Relaxed crystal structures

LiSb3O8 (P21/c), relaxed in r2SCAN:
{"group": "P2_1/c", "cell": {"a": 5.624, "b": 4.721, "c": 10.3, "beta": 96.45}, "sites": [["Li", "2a", 0, 0, 0], ["Sb", "2d", 0.5, 0, 0.5], ["Sb", "4e", 0.2367, 0.0211, 0.7513], ["O", "4e", 0.0139, 0.1903, 0.1764], ["O", "4e", 0.2352, 0.6687, 0.0815], ["O", "4e", 0.2825, 0.2063, 0.9205], ["O", "4e", 0.4785, 0.7176, 0.8259]]}

LiSb3O8 (C2/c), relaxed in r2SCAN:
{"group": "C2/c", "cell": {"a": 9.283, "b": 11.38, "c": 5.086, "beta": 91.88}, "sites": [["Li", "4e", 0, 0.1553, 0.25], ["Sb", "4e", 0, 0.6822, 0.25], ["Sb", "8f", 0.2491, 0.0814, 0.75], ["O", "8f", 0.1195, 0.1959, 0.591], ["O", "8f", 0.1156, 0.311, 0.079], ["O", "8f", 0.1281, 0.4395, 0.5782], ["O", "8f", 0.1455, 0.0477, 0.0673]]}
